Relaxed surfaces of Ca3MgRu2Si2 (P4/nmm)

Miller indices refer to the conventional cell with roughly a = 4.2 Å, c = 21.5 Å. A slab's termination, or an adsorbate's site, needn't be the most stable one. Unless it was free, the lattice is the bulk crystal's, which may come from another functional.

A (001) slab (6 Ca, 2 Mg, 4 Ru and 4 Si atoms), relaxed in r2SCAN+rVV10:
16
Lattice="4.2067 0 0 0 4.2067 0 0 0 33.8869" pbc="T T F"
Ca 3.155 3.155 7.479
Si 1.052 1.052 8.529
Ru 3.155 1.052 9.618
Ru 1.052 3.155 9.618
Si 3.155 3.155 10.73
Ca 1.052 1.052 11.851
Mg 3.155 3.155 13.809
Ca 1.052 1.052 15.685
Ca 3.155 3.155 18.202
Mg 1.052 1.052 20.078
Ca 3.155 3.155 22.036
Si 1.052 1.052 23.157
Ru 3.155 1.052 24.269
Ru 1.052 3.155 24.269
Si 3.155 3.155 25.358
Ca 1.052 1.052 26.408

A (102) slab (30 Ca, 10 Mg, 20 Ru and 20 Si atoms), relaxed in r2SCAN+rVV10:
80
Lattice="4.2067 0 0 0 22.7956 0 0 0 36.6887" pbc="T T F"
Ca 1.052 14.332 7.679
Ru 3.155 16.331 8.453
Si 1.052 17.333 8.807
Mg 3.155 11.652 9.053
Ca 1.052 20.563 9.798
Si 3.155 14.477 9.929
Ca 1.052 9.023 10.112
Ru 1.052 15.533 10.35
Ru 3.155 22.449 10.838
Ca 3.155 5.703 11.138
Ca 3.155 17.537 11.083
Si 1.052 0.632 11.246
Ca 1.052 12.671 11.488
Si 3.155 20.552 12.216
Ru 3.155 14.744 12.283
Mg 1.052 3.255 12.478
Mg 3.155 10.118 12.648
Si 1.052 15.769 12.717
Ru 1.052 21.547 12.674
Ca 3.155 0.807 13.586
Ca 1.052 7.521 13.837
Si 3.155 12.913 13.818
Ca 1.052 18.815 13.854
Ru 1.052 13.944 14.235
Ru 3.155 20.761 14.611
Ca 3.155 4.415 14.999
Ca 3.155 15.922 15.018
Si 1.052 21.794 15.046
Ca 1.052 11.08 15.352
Mg 1.052 1.881 16.202
Ru 3.155 13.151 16.176
Si 3.155 18.983 16.195
Mg 3.155 8.48 16.565
Si 1.052 14.179 16.598
Ru 1.052 20.01 16.6
Ca 3.155 22.087 17.409
Si 3.155 11.337 17.719
Ca 1.052 17.264 17.793
Ca 1.052 5.985 17.852
Ru 1.052 12.365 18.135
Ru 3.155 19.253 18.554
Ca 3.155 2.837 18.836
Ca 3.155 14.354 18.896
Si 1.052 20.281 18.969
Ca 1.052 9.53 19.28
Mg 1.052 0.341 20.124
Ru 3.155 11.607 20.089
Si 3.155 17.439 20.091
Mg 3.155 6.941 20.487
Si 1.052 12.634 20.494
Ru 1.052 18.467 20.513
Ca 3.155 20.538 21.337
Si 3.155 9.824 21.643
Ca 1.052 4.407 21.69
Ca 1.052 15.696 21.671
Ru 1.052 10.856 22.078
Ru 3.155 17.674 22.453
Ca 3.155 12.803 22.834
Ca 3.155 1.301 22.852
Si 1.052 18.705 22.87
Ca 1.052 8.015 23.103
Ru 3.155 10.071 24.015
Si 3.155 15.849 23.972
Mg 1.052 21.5 24.041
Mg 3.155 5.567 24.211
Ru 1.052 16.873 24.406
Si 1.052 11.066 24.473
Ca 3.155 18.946 25.201
Si 3.155 8.19 25.442
Ca 1.052 3.119 25.551
Ca 1.052 14.08 25.606
Ru 1.052 9.169 25.85
Ru 3.155 16.085 26.339
Ca 3.155 22.594 26.577
Si 1.052 17.14 26.76
Ca 3.155 11.055 26.891
Mg 1.052 19.965 27.636
Si 3.155 14.284 27.882
Ru 1.052 15.286 28.236
Ca 3.155 17.285 29.01

A (112) slab (24 Ca, 8 Mg, 16 Ru and 16 Si atoms), relaxed in r2SCAN+rVV10:
64
Lattice="5.9492 0 0 0 22.0056 0 0 0 26.9604" pbc="T T F"
Si 0 3.847 7.749
Ca 2.975 4.74 7.845
Mg 0 6.635 8.63
Ca 0 19.56 8.639
Ru 1.51 2.377 8.716
Ru 4.439 2.377 8.716
Si 2.975 18.673 8.707
Ca 2.975 8.511 9.125
Ca 2.975 21.884 9.222
Si 0 0.839 9.67
Ca 0 10.854 9.766
Ru 1.457 17.304 9.817
Ru 4.492 17.304 9.817
Mg 2.975 12.774 10.321
Si 2.975 3.016 10.431
Ca 0 14.787 10.551
Ca 0 3.987 10.768
Si 2.975 15.814 10.842
Mg 2.975 5.863 11.16
Ru 1.482 1.45 11.454
Ru 4.467 1.45 11.454
Si 0 18.023 11.512
Ca 2.975 18.933 11.716
Ca 0 7.688 11.816
Ca 0 21.056 12.318
Ca 2.975 10.23 12.483
Si 2.975 0.032 12.613
Ru 1.499 16.49 12.606
Ru 4.451 16.49 12.606
Mg 0 12.158 12.825
Si 0 2.111 13.198
Ca 2.975 3.184 13.492
Ca 2.975 13.996 13.469
Si 0 15.069 13.763
Mg 0 5.022 14.135
Si 2.975 17.149 14.347
Ru 1.499 0.691 14.354
Ru 4.451 0.691 14.354
Ca 2.975 6.951 14.478
Ca 0 18.13 14.642
Ca 0 9.493 15.145
Ca 2.975 20.253 15.244
Si 0 21.163 15.449
Ru 1.482 15.73 15.506
Ru 4.467 15.73 15.506
Mg 2.975 11.318 15.8
Si 2.975 1.366 16.118
Ca 0 13.194 16.192
Ca 0 2.394 16.41
Si 2.975 14.164 16.529
Mg 2.975 4.407 16.64
Ru 1.457 21.882 17.144
Ru 4.492 21.882 17.144
Ca 0 6.327 17.195
Si 0 16.341 17.29
Ca 2.975 17.302 17.738
Ca 2.975 8.669 17.835
Ru 1.51 14.804 18.244
Ru 4.439 14.804 18.244
Mg 0 10.545 18.331
Ca 0 19.626 18.322
Si 2.975 20.513 18.253
Ca 2.975 12.441 19.116
Si 0 13.333 19.212

A (203) slab (36 Ca, 12 Mg, 24 Ru and 24 Si atoms), relaxed in r2SCAN+rVV10 with the first 48 atoms held:
96
Lattice="4.2067 0 0 0 44.2118 0 0 0 29.3697" pbc="T T F"
Mg 1.052 4.467 11.78
Ca 1.052 19.915 11.992
Ca 1.052 35.018 12.101
Ca 3.155 28.358 12.312
Si 3.155 42.999 12.283
Si 3.155 13.987 12.421
Ru 3.155 21.956 12.6
Ru 1.052 44.062 12.6
Ru 1.052 15.051 12.738
Ru 3.155 37.157 12.738
Si 1.052 23.02 12.917
Ca 1.052 8.649 13.026
Si 1.052 38.219 13.054
Ca 3.155 1.988 13.237
Ca 3.155 17.092 13.346
Mg 3.155 32.54 13.558
Mg 1.052 25.973 13.796
Ca 1.052 41.421 14.008
Ca 1.052 12.312 14.117
Ca 3.155 5.651 14.328
Si 3.155 20.293 14.299
Si 3.155 35.492 14.437
Ru 1.052 21.355 14.616
Ru 3.155 43.461 14.616
Ru 3.155 14.451 14.754
Ru 1.052 36.557 14.754
Si 1.052 0.314 14.933
Ca 1.052 30.155 15.042
Si 1.052 15.513 15.07
Ca 3.155 23.494 15.253
Ca 3.155 38.597 15.362
Mg 3.155 9.834 15.573
Mg 1.052 3.266 15.812
Ca 1.052 18.714 16.024
Ca 1.052 33.818 16.133
Ca 3.155 27.157 16.344
Si 3.155 41.799 16.315
Si 3.155 12.786 16.453
Ru 3.155 20.755 16.632
Ru 1.052 42.861 16.632
Ru 1.052 13.85 16.77
Ru 3.155 35.956 16.77
Si 1.052 21.819 16.949
Ca 1.052 7.449 17.058
Si 1.052 37.019 17.086
Ca 3.155 0.788 17.269
Ca 3.155 15.891 17.378
Mg 3.155 31.339 17.589
Mg 3.155 12.427 7.758
Ca 1.052 36.444 8.145
Si 3.155 15.158 8.447
Ru 1.052 16.164 8.759
Ru 3.155 38.474 8.799
Ca 1.052 9.877 9.044
Ca 3.155 18.277 9.133
Si 1.052 39.502 9.085
Mg 3.155 33.903 9.689
Ca 1.052 42.783 9.846
Ca 1.052 13.521 10.155
Si 3.155 21.442 10.286
Ca 3.155 6.796 10.352
Si 3.155 36.724 10.401
Ru 1.052 22.448 10.619
Ru 3.155 0.535 10.688
Ru 3.155 15.678 10.746
Ru 1.052 37.8 10.739
Si 1.052 1.565 10.969
Si 1.052 16.757 11.032
Ca 1.052 31.413 10.99
Ca 3.155 24.544 11.161
Ca 3.155 39.872 11.336
Mg 3.155 11.055 11.572
Mg 1.052 24.751 17.798
Ca 1.052 40.145 18.033
Ca 1.052 11.263 18.208
Si 3.155 19.049 18.338
Ca 3.155 4.394 18.379
Si 3.155 34.241 18.401
Ru 1.052 20.129 18.624
Ru 3.155 42.218 18.631
Ru 1.052 35.271 18.681
Ru 3.155 13.358 18.751
Ca 1.052 29.01 19.018
Si 1.052 43.294 18.969
Si 1.052 14.365 19.083
Ca 3.155 22.285 19.215
Ca 3.155 37.235 19.524
Mg 1.052 1.903 19.681
Ca 1.052 17.529 20.236
Ca 3.155 25.93 20.325
Si 3.155 40.516 20.285
Ru 3.155 19.642 20.61
Ru 1.052 41.543 20.571
Si 1.052 20.648 20.923
Ca 3.155 43.573 21.225
Mg 1.052 23.379 21.611

A (103) slab (18 Ca, 6 Mg, 12 Ru and 12 Si atoms), relaxed in r2SCAN+rVV10 with the first 19 atoms held:
48
Lattice="4.2067 0 0 0 24.6601 0 0 0 26.7675" pbc="T T F"
Si 3.155 14.96 11.371
Ru 1.052 23.718 11.691
Ru 1.052 15.914 11.939
Mg 1.052 3.735 12.029
Ca 1.052 20.812 12.409
Ca 1.052 12.921 12.604
Ca 3.155 0.975 12.833
Ca 3.155 17.744 13.029
Mg 3.155 10.161 13.408
Ru 3.155 22.642 13.498
Ru 3.155 14.838 13.746
Si 1.052 23.596 14.067
Ca 1.052 7.484 14.262
Si 1.052 15.79 14.314
Si 3.155 20.613 14.738
Ca 3.155 4.259 14.789
Si 3.155 12.807 14.985
Ru 1.052 21.565 15.305
Ru 1.052 13.761 15.553
Si 3.155 0.448 7.589
Si 3.155 17.162 7.829
Ru 1.052 1.256 8.174
Ru 1.052 18.051 8.374
Ca 1.052 23.077 8.699
Ca 1.052 15.093 9.009
Ca 3.155 3.105 9.259
Ca 3.155 19.855 9.407
Ru 3.155 0.169 9.916
Mg 3.155 12.34 10.056
Ru 3.155 17 10.151
Si 1.052 1.134 10.53
Ca 1.052 9.635 10.69
Si 1.052 17.987 10.747
Si 3.155 22.755 11.099
Ca 3.155 6.374 11.354
Mg 1.052 1.56 15.609
Ca 1.052 18.759 16.106
Ca 1.052 10.802 16.244
Ca 3.155 23.518 16.378
Mg 3.155 8.01 16.714
Ca 3.155 15.535 16.729
Ru 3.155 20.578 17.11
Ru 3.155 12.729 17.325
Si 1.052 21.517 17.657
Ca 1.052 5.52 17.757
Si 1.052 13.523 17.89
Ca 3.155 2.161 18.307
Mg 1.052 24.024 18.958

A (213) slab (36 Ca, 12 Mg, 24 Ru and 24 Si atoms), relaxed in r2SCAN+rVV10:
96
Lattice="9.4065 0 0 -1.8813 21.925 0 0 0 25.8122" pbc="T T F"
Ca 4.184 2.768 7.544
Ca 6.116 17.835 7.665
Ru 4.41 20.277 7.949
Ru 2.553 5.154 8.211
Si -0.541 19.047 8.228
Si 6.962 3.955 8.349
Mg 0.207 9.106 8.323
Si 2.442 21.507 8.402
Ca 3.192 11.362 8.598
Si 0.564 6.361 8.725
Ca 6.151 14.038 8.843
Ru 7.025 20.333 8.766
Ca 7.122 0.823 8.873
Ca 0.538 3.3 9.022
Ru 5.118 5.18 9.004
Ca 2.423 18.424 9.038
Mg -0.462 16.229 9.156
Ca 3.329 7.633 9.362
Ru 0.493 20.713 9.477
Mg 6.328 9.692 9.722
Ru 8.014 5.504 9.755
Si 5.169 19.523 10.001
Si 0.475 0.081 10.13
Si 3.283 4.282 10.216
Ca -0.381 11.865 10.295
Si 6.123 6.784 10.441
Ca 2.453 14.621 10.4
Ru 3.307 20.928 10.504
Ru 1.409 5.664 10.794
Mg 5.223 16.704 10.808
Ca 3.286 1.268 10.903
Ca -1.419 18.806 11.135
Ca 6.109 3.646 11.258
Ca -0.464 8.057 11.29
Ru 6.128 21.19 11.39
Mg 2.356 10.131 11.637
Si 1.405 20.094 11.608
Ru 4.238 5.924 11.681
Si 8.909 4.852 11.888
Ca 5.163 12.215 11.903
Si 6.119 0.519 12.052
Ca 7.968 15.013 12.166
Si 2.349 7.18 12.345
Ru -0.464 21.419 12.268
Mg 1.388 17.151 12.357
Ru 7.048 6.152 12.569
Ca 8.959 1.748 12.655
Ca 5.199 8.504 12.905
Ca 4.207 19.233 12.908
Ca 2.329 4.063 13.157
Ru 2.359 21.584 13.244
Ru 0.464 6.317 13.544
Mg 8.019 10.586 13.455
Si 7.058 20.556 13.467
Ca 1.439 12.724 13.646
Si 5.169 5.292 13.76
Si 2.379 0.96 13.925
Ca 4.243 15.522 13.909
Ru 5.168 21.813 14.132
Si 8.002 7.643 14.204
Mg 7.051 17.605 14.175
Ru 3.279 6.546 14.422
Ca 0.464 19.68 14.522
Ca 5.179 2.166 14.555
Ca 1.419 8.93 14.678
Ca 8.001 4.543 14.909
Ru 0.472 0.148 15.018
Mg 4.183 11.032 15.004
Ru 6.1 6.808 15.308
Ca 6.954 13.115 15.412
Si 3.284 20.952 15.372
Ca 0.381 15.871 15.517
Si 8.005 1.529 15.596
Si 1.407 5.731 15.682
Si 4.238 8.213 15.811
Ru 3.274 0.308 16.057
Mg 3.079 18.044 16.09
Ru -0.493 7.023 16.335
Ca 6.077 20.103 16.451
Mg 0.462 11.508 16.656
Ru 6.17 0.631 16.809
Ca 1.344 2.512 16.79
Ca 6.984 9.312 16.774
Ca 4.166 4.989 16.939
Ru 2.382 7.403 17.046
Ca 3.256 13.698 16.969
Si -0.564 21.375 17.087
Ca 6.214 16.374 17.214
Si 6.964 6.23 17.41
Si 4.326 1.856 17.463
Mg -0.207 18.63 17.49
Ru 8.735 0.658 17.601
Si 0.541 8.69 17.584
Ru 4.997 7.46 17.863
Ca 3.29 9.901 18.147
Ca 7.104 3.044 18.269

A (101) slab (18 Ca, 6 Mg, 12 Ru and 12 Si atoms), relaxed in r2SCAN+rVV10:
48
Lattice="4.2067 0 0 0 21.5998 0 0 0 28.2491" pbc="T T F"
Mg 3.155 12.954 7.877
Si 3.155 15.731 8.212
Ru 1.052 16.767 8.391
Ca 3.155 18.903 8.474
Si 3.155 0.517 9.338
Ca 1.052 10.58 9.422
Ru 1.052 1.548 9.572
Ca 3.155 3.688 9.93
Ca 1.052 14.345 10.121
Ru 3.155 16.548 10.432
Si 1.052 17.635 10.564
Ca 3.155 7.582 11.016
Ca 1.052 20.751 11.153
Ru 3.155 1.229 11.602
Si 1.052 2.341 11.799
Mg 3.155 12.111 11.784
Si 3.155 15.102 12.326
Mg 1.052 5.242 12.468
Ru 1.052 16.212 12.496
Ca 3.155 18.259 12.861
Ca 1.052 9.854 13.384
Si 3.155 21.376 13.477
Ru 1.052 0.861 13.66
Ca 3.155 3.034 14.082
Ca 1.052 13.65 14.167
Ru 3.155 15.823 14.589
Si 1.052 16.908 14.772
Ca 3.155 6.83 14.865
Ca 1.052 20.025 15.388
Ru 3.155 0.472 15.753
Mg 3.155 11.442 15.782
Si 1.052 1.582 15.923
Mg 1.052 4.573 16.465
Si 3.155 14.343 16.45
Ru 1.052 15.455 16.647
Ca 3.155 17.533 17.096
Ca 1.052 9.102 17.233
Si 3.155 20.649 17.685
Ru 1.052 0.136 17.817
Ca 3.155 2.339 18.128
Ca 1.052 12.996 18.319
Ru 3.155 15.136 18.677
Ca 3.155 6.104 18.827
Si 1.052 16.167 18.911
Ca 1.052 19.38 19.775
Ru 3.155 21.517 19.858
Si 1.052 0.953 20.037
Mg 1.052 3.73 20.372

A (110) slab (24 Ca, 8 Mg, 16 Ru and 16 Si atoms), relaxed in r2SCAN+rVV10:
64
Lattice="5.9492 0 0 0 21.1861 0 0 0 26.9184" pbc="T T F"
Ru 1.471 3.3 7.684
Ru 4.478 3.3 7.684
Ca 2.975 1.152 8.691
Ca 0 19.912 8.76
Ca 0 5.38 8.939
Si 0 2.086 8.983
Ca 2.975 15.798 9.022
Si 2.975 19.13 9.028
Si 2.975 4.388 9.057
Si 0 16.634 9.19
Mg 2.975 7.397 9.333
Ca 0 9.389 9.286
Ca 2.975 11.813 9.316
Mg 0 13.771 9.308
Ru 1.491 17.955 10.402
Ru 4.459 17.955 10.402
Ru 1.491 3.189 10.509
Ru 4.458 3.189 10.509
Ca 0 1.088 11.928
Mg 0 7.296 11.852
Mg 2.975 13.9 11.891
Si 2.975 16.856 11.95
Si 0 19.098 11.905
Si 2.975 2.101 11.99
Si 0 4.27 11.99
Ca 2.975 5.373 12.033
Ca 2.975 20.121 11.968
Ca 2.975 9.243 12.107
Ca 0 11.926 12.109
Ca 0 15.717 12.137
Ru 1.486 18.009 13.406
Ru 4.463 18.009 13.406
Ru 1.486 3.177 13.513
Ru 4.463 3.177 13.513
Ca 0 5.469 14.781
Ca 0 9.26 14.81
Ca 2.975 11.943 14.812
Ca 2.975 15.813 14.886
Si 0 16.917 14.928
Si 2.975 19.086 14.929
Ca 2.975 1.065 14.95
Si 0 2.088 15.014
Si 2.975 4.331 14.969
Mg 2.975 7.286 15.028
Ca 0 20.098 14.991
Mg 0 13.89 15.066
Ru 1.491 17.997 16.409
Ru 4.458 17.997 16.409
Ru 1.491 3.232 16.516
Ru 4.459 3.232 16.516
Mg 0 7.415 17.611
Ca 2.975 9.373 17.603
Ca 0 11.797 17.633
Mg 2.975 13.789 17.586
Si 0 4.552 17.728
Si 2.975 2.056 17.891
Ca 2.975 5.388 17.897
Si 2.975 16.798 17.862
Si 0 19.101 17.935
Ca 0 15.806 17.979
Ca 0 1.274 18.159
Ca 2.975 20.034 18.227
Ru 1.471 17.886 19.234
Ru 4.478 17.886 19.234

A (211) slab (36 Ca, 12 Mg, 24 Ru and 24 Si atoms), relaxed in r2SCAN+rVV10:
96
Lattice="9.4065 0 0 -3.7626 21.2695 0 0 0 26.6499" pbc="T T F"
Ca 4.124 1.881 7.919
Si 4.105 5.076 7.923
Mg 4.049 7.828 7.941
Ru -0.378 3.927 8.038
Si 0.348 19.915 8.44
Ca 7.091 5.978 8.573
Ca 6.945 9.898 8.63
Ca 0.407 16.718 8.68
Ru 5.291 18.595 8.653
Si 7.137 2.795 8.848
Ru 2.312 4.008 8.845
Ca 3.349 20.654 8.822
Ca 0.447 12.52 9.319
Ru -1.437 18.858 9.426
Mg 0.652 8.1 9.473
Si 3.36 17.593 9.535
Ca 0.515 1.825 9.655
Ru 5.215 3.945 9.664
Si 0.451 5.169 9.765
Mg 3.165 14.636 9.997
Ru 1.452 18.854 10.259
Si -3.333 19.989 10.278
Ca 3.363 10.156 10.374
Ca 6.154 16.649 10.492
Si 3.277 2.913 10.684
Ru 7.99 4.003 10.697
Ca 3.278 6.22 10.678
Ca 6.19 12.809 11.021
Ca -0.499 21.033 11.114
Si -0.474 17.826 11.32
Ru 4.211 18.921 11.284
Mg 6.097 8.139 11.376
Si 6.122 5.167 11.539
Ru 1.407 4.053 11.631
Mg -0.364 14.855 11.637
Ca 6.136 1.943 11.711
Ca -0.5 10.158 12.092
Si 2.346 20.081 12.118
Ru -2.359 18.994 12.216
Ca -0.46 6.357 12.444
Ca 2.354 16.816 12.432
Ru 4.243 4.092 12.53
Si -0.47 3.044 12.64
Ca 2.312 12.902 12.798
Ca 5.176 21.159 12.964
Ru 0.469 19.062 13.129
Mg 2.397 8.344 13.207
Si 5.165 17.974 13.232
Si 2.361 5.292 13.418
Mg 5.128 14.922 13.443
Ru 7.056 4.205 13.521
Ca 2.35 2.107 13.686
Ca 5.214 10.364 13.852
Si -1.412 20.223 14.01
Ru 3.282 19.175 14.12
Ca 5.171 6.451 14.218
Ca -1.421 16.91 14.206
Ru 0.478 4.273 14.434
Si 5.179 3.185 14.532
Ca -1.381 13.108 14.558
Ca 5.151 0.054 14.939
Mg 7.889 8.411 15.013
Ru -3.288 19.213 15.018
Si 1.404 18.099 15.111
Si 7.999 5.44 15.33
Mg 1.428 15.128 15.273
Ru 3.314 4.346 15.366
Ca 8.024 2.233 15.536
Ca 1.335 10.458 15.629
Ca 4.247 17.046 15.972
Ru -0.465 19.263 15.953
Si 4.249 20.353 15.966
Ca 1.371 6.617 16.158
Ca 4.162 13.11 16.275
Si 1.452 3.278 16.371
Ru 6.073 4.413 16.391
Mg 4.36 8.631 16.653
Si -2.332 18.097 16.885
Ca 1.366 0.172 16.995
Ru 2.31 19.321 16.986
Si 4.165 5.674 17.115
Ru -0.444 4.408 17.224
Mg -2.533 15.166 17.177
Ca 7.078 10.746 17.331
Ca 4.176 2.612 17.828
Ru 5.213 19.258 17.805
Si 0.388 20.472 17.802
Ru 2.234 4.671 17.997
Ca 7.118 6.548 17.97
Ca 0.581 13.368 18.02
Ca 0.434 17.289 18.077
Si 7.177 3.351 18.21
Ru -1.503 19.34 18.612
Ca 7.164 0.116 18.731
Mg 3.476 15.439 18.709
Si 3.42 18.191 18.727

A (203) slab (36 Ca, 12 Mg, 24 Ru and 24 Si atoms), relaxed in r2SCAN+rVV10 with the first 48 atoms held:
96
Lattice="4.2067 0 0 0 44.2118 0 0 0 29.3697" pbc="T T F"
Mg 1.052 4.467 11.78
Ca 1.052 19.915 11.992
Ca 1.052 35.018 12.101
Ca 3.155 28.358 12.312
Si 3.155 42.999 12.283
Si 3.155 13.987 12.421
Ru 3.155 21.956 12.6
Ru 1.052 44.062 12.6
Ru 1.052 15.051 12.738
Ru 3.155 37.157 12.738
Si 1.052 23.02 12.917
Ca 1.052 8.649 13.026
Si 1.052 38.219 13.054
Ca 3.155 1.988 13.237
Ca 3.155 17.092 13.346
Mg 3.155 32.54 13.558
Mg 1.052 25.973 13.796
Ca 1.052 41.421 14.008
Ca 1.052 12.312 14.117
Ca 3.155 5.651 14.328
Si 3.155 20.293 14.299
Si 3.155 35.492 14.437
Ru 1.052 21.355 14.616
Ru 3.155 43.461 14.616
Ru 3.155 14.451 14.754
Ru 1.052 36.557 14.754
Si 1.052 0.314 14.933
Ca 1.052 30.155 15.042
Si 1.052 15.513 15.07
Ca 3.155 23.494 15.253
Ca 3.155 38.597 15.362
Mg 3.155 9.834 15.573
Mg 1.052 3.266 15.812
Ca 1.052 18.714 16.024
Ca 1.052 33.818 16.133
Ca 3.155 27.157 16.344
Si 3.155 41.799 16.315
Si 3.155 12.786 16.453
Ru 3.155 20.755 16.632
Ru 1.052 42.861 16.632
Ru 1.052 13.85 16.77
Ru 3.155 35.956 16.77
Si 1.052 21.819 16.949
Ca 1.052 7.449 17.058
Si 1.052 37.019 17.086
Ca 3.155 0.788 17.269
Ca 3.155 15.891 17.378
Mg 3.155 31.339 17.589
Mg 3.155 12.45 7.741
Si 3.155 0.166 8.285
Si 3.155 15.168 8.444
Ru 1.052 1.098 8.649
Ru 1.052 16.172 8.76
Ca 1.052 9.899 9.004
Ca 3.155 18.284 9.135
Ca 3.155 3.162 9.235
Mg 3.155 33.969 9.683
Ca 1.052 42.696 9.869
Ca 1.052 13.527 10.149
Si 3.155 21.434 10.289
Ca 3.155 6.855 10.42
Si 3.155 36.675 10.43
Ru 3.155 0.487 10.607
Ru 1.052 22.441 10.619
Ru 3.155 15.68 10.746
Ru 1.052 37.71 10.746
Si 1.052 1.57 10.958
Si 1.052 16.756 11.033
Ca 1.052 31.426 10.986
Ca 3.155 24.542 11.161
Ca 3.155 39.708 11.287
Mg 3.155 11.049 11.55
Mg 1.052 24.757 17.819
Ca 1.052 40.31 18.082
Ca 1.052 11.264 18.208
Si 3.155 19.05 18.337
Ca 3.155 4.38 18.384
Si 3.155 34.236 18.411
Ru 1.052 20.126 18.623
Ru 3.155 42.308 18.624
Ru 3.155 13.365 18.751
Ru 1.052 35.319 18.762
Ca 1.052 28.951 18.95
Si 1.052 43.343 18.939
Si 1.052 14.373 19.081
Ca 3.155 22.28 19.221
Ca 3.155 37.322 19.501
Mg 1.052 1.837 19.687
Ca 1.052 32.644 20.134
Ca 1.052 17.522 20.235
Ca 3.155 25.908 20.366
Ru 3.155 19.635 20.61
Ru 3.155 34.708 20.721
Si 1.052 20.638 20.925
Si 1.052 35.64 21.084
Mg 1.052 23.356 21.628

A (115) slab (30 Ca, 10 Mg, 20 Ru and 20 Si atoms), relaxed in r2SCAN+rVV10:
80
Lattice="5.9492 0 0 2.9746 25.8855 0 0 0 28.4849" pbc="T T F"
Mg 5.949 8.541 8.126
Si 5.949 14.624 8.256
Ca 2.975 15.482 8.456
Ca 2.975 10.351 8.638
Ru 1.527 12.957 8.834
Ru 4.422 12.957 8.834
Ca 5.949 5.262 9.107
Si 5.949 11.205 9.27
Si 2.975 21.767 9.675
Ca 5.949 17.514 9.771
Ca 5.949 1.27 9.927
Mg 2.975 7.052 9.976
Ru 4.503 20.079 10.107
Ru 7.395 20.079 10.107
Ca 5.949 22.64 10.07
Si 2.975 18.321 10.498
Si 2.975 13.047 10.681
Ru 1.48 11.204 11.156
Ru 4.469 11.204 11.156
Ca 5.949 13.83 11.167
Ca 2.975 3.705 11.298
Ca 5.949 8.527 11.265
Mg 2.975 24.093 11.447
Si 2.975 9.463 11.761
Si 5.949 20.12 11.954
Ca 2.975 15.733 12.379
Ru 4.463 18.291 12.378
Ru 7.436 18.291 12.378
Ca 5.949 25.777 12.352
Mg 5.949 5.279 12.462
Ca 2.975 20.925 12.577
Si 5.949 11.279 13.016
Si 5.949 16.552 12.979
Ca 5.949 2 13.627
Ca 2.975 6.863 13.558
Ru 1.501 9.541 13.642
Ru 4.448 9.541 13.642
Ca 2.975 12.145 13.588
Mg 5.949 22.59 13.645
Si 2.975 18.333 14.225
Si 5.949 7.801 14.26
Mg 2.975 3.545 14.84
Ru 4.476 16.594 14.843
Ru 7.423 16.594 14.843
Ca 5.949 13.989 14.897
Ca 5.949 19.271 14.927
Ca 2.975 24.134 14.858
Si 2.975 9.582 15.506
Si 2.975 14.856 15.469
Ca 5.949 5.209 15.908
Mg 2.975 20.855 16.023
Ca 2.975 0.357 16.133
Ru 1.488 7.843 16.107
Ru 4.461 7.843 16.107
Ca 5.949 10.401 16.106
Si 2.975 6.014 16.531
Si 5.949 16.671 16.723
Mg 5.949 2.041 17.038
Ca 2.975 17.607 17.22
Ca 5.949 22.429 17.187
Ca 2.975 12.304 17.318
Ru 4.454 14.93 17.328
Ru 7.444 14.93 17.328
Si 5.949 13.087 17.804
Si 5.949 7.813 17.987
Ca 2.975 3.494 18.415
Ru 1.528 6.056 18.378
Ru 4.421 6.056 18.378
Mg 5.949 19.082 18.509
Ca 2.975 24.864 18.558
Ca 2.975 8.62 18.714
Si 5.949 4.367 18.81
Si 2.975 14.929 19.215
Ca 2.975 20.872 19.378
Ru 4.502 13.177 19.651
Ru 7.397 13.177 19.651
Ca 5.949 15.783 19.847
Ca 5.949 10.652 20.029
Si 2.975 11.51 20.229
Mg 2.975 17.593 20.359
